Relaxed crystal structures

WPt2Zn (P4/mmm), relaxed in r2SCAN:
{"group": "P4/mmm", "cell": {"a": 2.772, "c": 7.69}, "sites": [["Zn", "1a", 0, 0, 0], ["W", "1b", 0, 0, 0.5], ["Pt", "2h", 0.5, 0.5, 0.2468]]}

WPt3Zn (Imm2), no spin, relaxed in r2SCAN:
{"group": "Imm2", "cell": {"a": 2.775, "b": 3.885, "c": 13.895}, "sites": [["W", "2a", 0, 0, 0], ["Zn", "2a", 0, 0, 0.2096], ["Pt", "2a", 0, 0, 0.4095], ["Pt", "2a", 0, 0, 0.6034], ["Pt", "2a", 0, 0, 0.802]]}

VPt2Zn (P4/mmm), relaxed in r2SCAN:
{"group": "P4/mmm", "cell": {"a": 2.758, "c": 7.415}, "sites": [["Zn", "1a", 0, 0, 0], ["V", "1b", 0, 0, 0.5], ["Pt", "2h", 0.5, 0.5, 0.2533]]}

TaPt2Zn (P4/mmm), relaxed in r2SCAN:
{"group": "P4/mmm", "cell": {"a": 2.84, "c": 7.516}, "sites": [["Zn", "1a", 0, 0, 0], ["Ta", "1b", 0, 0, 0.5], ["Pt", "2h", 0.5, 0.5, 0.239]]}

MoPt2Zn (P4/mmm), relaxed in r2SCAN:
{"group": "P4/mmm", "cell": {"a": 2.768, "c": 7.665}, "sites": [["Zn", "1a", 0, 0, 0], ["Mo", "1b", 0, 0, 0.5], ["Pt", "2h", 0.5, 0.5, 0.245]]}

MoPt2Zn (P4/mmm), no spin, relaxed in r2SCAN:
{"group": "P4/mmm", "cell": {"a": 2.757, "c": 15.442}, "sites": [["Pt", "1a", 0, 0, 0], ["Zn", "2h", 0.5, 0.5, 0.1183], ["Pt", "2g", 0, 0, 0.2418], ["Mo", "2h", 0.5, 0.5, 0.3673], ["Pt", "1b", 0, 0, 0.5]]}

MoPt2Zn (Pmma), no spin, relaxed in r2SCAN:
{"group": "Pmma", "cell": {"a": 4.479, "b": 2.769, "c": 9.486}, "sites": [["Mo", "2f", 0.25, 0.5, 0.9135], ["Pt", "2e", 0.25, 0, 0.166], ["Zn", "2f", 0.25, 0.5, 0.4117], ["Pt", "2e", 0.25, 0, 0.6545]]}

MnPt2Zn (P4/mmm), relaxed in r2SCAN:
{"group": "P4/mmm", "cell": {"a": 4.037, "c": 3.563}, "sites": [["Zn", "1a", 0, 0, 0], ["Mn", "1c", 0.5, 0.5, 0], ["Pt", "2e", 0, 0.5, 0.5]]}
